Relaxed structures: P-6m2 WC(11-20) on Pnma SrCO3(100)

3 cells of WC(11-20) on 1 of SrCO3(100), with [1-100] along [010]; the film is strained by +1.5% and −1.1% in the plane and +0.0% along its normal. The learned potential PET-MAD placed the film on the substrate, for up to three pairs of terminations. DFT then relaxed up to 6 Å on each side of the interface, with the rest of the substrate held and the rest of the film rigid, and the same atoms of each slab alone.

The interface (38 C, 42 O, 14 Sr and 24 W atoms), relaxed in r2SCAN+rVV10:
118
Lattice="5.1074 0 0 0 8.4067 0 0 0 44.8" pbc="T T F"
O 1.284 0.847 6.543
C 1.281 2.13 6.547
O 0.17 2.785 6.585
O 2.39 2.788 6.612
Sr 3.832 0.879 7.386
Sr 1.275 4.828 7.558
O 3.829 4.999 8.343
C 3.829 6.287 8.309
O 2.715 6.925 8.256
O 4.944 6.925 8.261
O 0.165 1.539 9.463
O 2.392 1.537 9.471
C 1.279 2.176 9.479
O 1.28 3.463 9.582
Sr 1.278 7.726 10.301
Sr 3.831 3.511 10.448
O 3.831 7.677 11.244
O 2.716 5.749 11.313
O 4.945 5.747 11.316
C 3.831 6.395 11.313
C 1.277 2.027 12.393
O 0.158 2.678 12.395
O 2.395 2.678 12.395
O 1.277 0.739 12.455
Sr 1.277 4.907 13.306
Sr 3.831 0.703 13.387
O 3.831 4.942 14.238
C 3.831 6.231 14.3
O 2.712 6.881 14.299
O 4.949 6.881 14.299
O 0.158 1.526 15.352
O 2.395 1.526 15.352
C 1.277 2.176 15.35
O 1.277 3.465 15.412
Sr 3.831 3.5 16.344
Sr 1.277 7.703 16.263
O 3.831 7.668 17.195
O 2.712 5.729 17.256
O 4.949 5.729 17.256
C 3.831 6.379 17.257
C 1.277 2.027 18.307
O 0.158 2.678 18.309
O 2.395 2.678 18.309
O 1.277 0.739 18.37
Sr 1.277 4.907 19.22
Sr 3.831 0.703 19.302
O 3.831 4.942 20.152
C 3.831 6.231 20.214
O 2.712 6.881 20.213
O 4.949 6.881 20.213
O 0.165 1.535 21.266
O 2.391 1.532 21.262
C 1.279 2.18 21.267
O 1.28 3.464 21.339
Sr 3.83 3.486 22.238
Sr 1.291 7.716 22.194
O 4.923 5.715 23.02
O 3.866 7.682 23.08
C 3.84 6.407 23.159
O 2.723 5.774 23.308
C 1.352 2.01 24.248
O 0.22 2.652 24.226
O 2.453 2.673 24.247
O 1.353 0.735 24.334
Sr 1.13 4.846 25.03
Sr 3.986 0.762 25.379
O 4.651 6.637 25.585
C 3.574 6.289 26.112
O 2.633 7.195 26.237
O 3.299 5.082 26.465
C 0.421 0.555 28.23
W 1.97 4.72 28.216
W 1.965 7.643 28.165
W 1.924 1.963 28.262
C 0.45 3.376 28.282
C 0.517 6.138 28.309
W 4.558 1.961 29.54
C 2.869 0.541 29.593
C 2.888 3.37 29.597
W 4.589 4.767 29.583
C 2.907 6.179 29.562
W 4.59 7.561 29.556
C 0.313 0.56 31.029
W 2.013 1.961 31.045
C 0.315 3.355 31.027
W 2.029 4.769 31.033
C 0.327 6.169 31.027
W 2.029 7.564 31.037
C 2.877 0.56 32.487
W 4.569 1.961 32.477
C 2.879 3.364 32.488
W 4.574 4.763 32.477
C 2.884 6.164 32.488
W 4.574 7.566 32.477
C 0.318 0.559 33.928
W 2.021 1.962 33.931
C 0.318 3.362 33.928
W 2.021 4.764 33.931
C 0.318 6.164 33.928
W 2.021 7.566 33.931
C 2.872 0.558 35.373
W 4.585 1.961 35.374
C 2.872 3.361 35.373
W 4.585 4.763 35.374
C 2.872 6.163 35.373
W 4.585 7.566 35.374
C 0.337 0.558 36.843
C 0.337 3.36 36.843
C 0.337 6.162 36.843
W 2.028 1.962 36.874
W 2.028 4.764 36.874
W 2.028 7.567 36.874
C 3.003 0.557 38.132
C 3.003 3.36 38.132
C 3.003 6.162 38.132
W 4.473 1.96 38.166
W 4.473 4.762 38.166
W 4.473 7.565 38.166

The slab of Pnma SrCO3(100) alone (14 C, 42 O and 14 Sr atoms), relaxed in r2SCAN+rVV10:
70
Lattice="5.1074 0 0 0 8.4067 0 0 0 33.6" pbc="T T F"
O 1.284 0.847 7.04
C 1.281 2.13 7.043
O 0.17 2.785 7.081
O 2.39 2.788 7.108
Sr 3.832 0.879 7.882
Sr 1.275 4.828 8.054
O 3.829 4.999 8.84
C 3.829 6.287 8.806
O 2.715 6.925 8.752
O 4.944 6.925 8.757
O 0.165 1.539 9.959
O 2.392 1.537 9.967
C 1.279 2.176 9.975
O 1.28 3.463 10.078
Sr 1.278 7.726 10.797
Sr 3.831 3.511 10.945
O 3.831 7.677 11.74
O 2.716 5.749 11.81
O 4.945 5.747 11.813
C 3.831 6.395 11.809
C 1.277 2.027 12.889
O 0.158 2.678 12.891
O 2.395 2.678 12.891
O 1.277 0.739 12.952
Sr 1.277 4.907 13.802
Sr 3.831 0.703 13.883
O 3.831 4.942 14.734
C 3.831 6.231 14.796
O 2.712 6.881 14.795
O 4.949 6.881 14.795
O 0.158 1.526 15.848
O 2.395 1.526 15.848
C 1.277 2.176 15.846
O 1.277 3.465 15.909
Sr 3.831 3.5 16.84
Sr 1.277 7.703 16.759
O 3.831 7.668 17.691
O 2.712 5.729 17.752
O 4.949 5.729 17.752
C 3.831 6.379 17.753
C 1.277 2.027 18.804
O 0.158 2.678 18.805
O 2.395 2.678 18.805
O 1.277 0.739 18.866
Sr 1.277 4.907 19.716
Sr 3.831 0.703 19.798
O 3.831 4.942 20.648
C 3.831 6.231 20.71
O 2.712 6.881 20.709
O 4.949 6.881 20.709
O 0.162 1.547 21.781
O 2.393 1.546 21.782
C 1.277 2.194 21.786
O 1.277 3.477 21.857
Sr 1.277 7.717 22.653
Sr 3.831 3.522 22.806
O 3.831 7.674 23.516
O 2.716 5.747 23.628
O 4.946 5.747 23.628
C 3.831 6.385 23.616
O 1.277 0.793 24.761
C 1.277 2.085 24.79
O 0.16 2.723 24.834
O 2.393 2.723 24.835
Sr 3.83 0.619 25.556
Sr 1.277 5.087 25.699
O 3.831 5.042 26.537
C 3.831 6.326 26.538
O 2.719 6.986 26.495
O 4.942 6.986 26.492

The strained slab of P-6m2 WC(11-20) alone (24 C and 24 W atoms), relaxed in r2SCAN+rVV10:
48
Lattice="5.1074 0 0 0 8.4067 0 0 0 23.04" pbc="T T F"
C 0.752 0.478 6.608
W 2.224 1.879 6.561
C 0.752 3.28 6.608
W 2.224 4.681 6.561
C 0.752 6.082 6.608
W 2.224 7.484 6.561
C 3.192 0.478 7.896
W 4.878 1.879 7.891
C 3.192 3.28 7.896
W 4.878 4.681 7.891
C 3.192 6.082 7.896
W 4.878 7.484 7.891
C 0.621 0.478 9.355
W 2.327 1.879 9.359
C 0.621 3.28 9.355
W 2.327 4.681 9.359
C 0.621 6.082 9.355
W 2.327 7.484 9.359
C 3.18 0.478 10.809
W 4.873 1.879 10.799
C 3.18 3.28 10.809
W 4.873 4.681 10.799
C 3.18 6.082 10.809
W 4.873 7.483 10.799
C 0.619 0.477 12.251
W 2.321 1.88 12.253
C 0.619 3.279 12.251
W 2.321 4.682 12.253
C 0.619 6.082 12.251
W 2.321 7.484 12.253
C 3.173 0.476 13.695
W 4.886 1.879 13.697
C 3.173 3.278 13.695
W 4.886 4.681 13.697
C 3.173 6.08 13.695
W 4.886 7.483 13.697
C 0.637 0.475 15.166
W 2.329 1.88 15.197
C 0.637 3.278 15.166
W 2.329 4.682 15.197
C 0.637 6.08 15.166
W 2.329 7.484 15.197
C 3.303 0.475 16.455
W 4.773 1.878 16.488
C 3.303 3.277 16.455
W 4.773 4.68 16.488
C 3.303 6.08 16.455
W 4.773 7.482 16.488
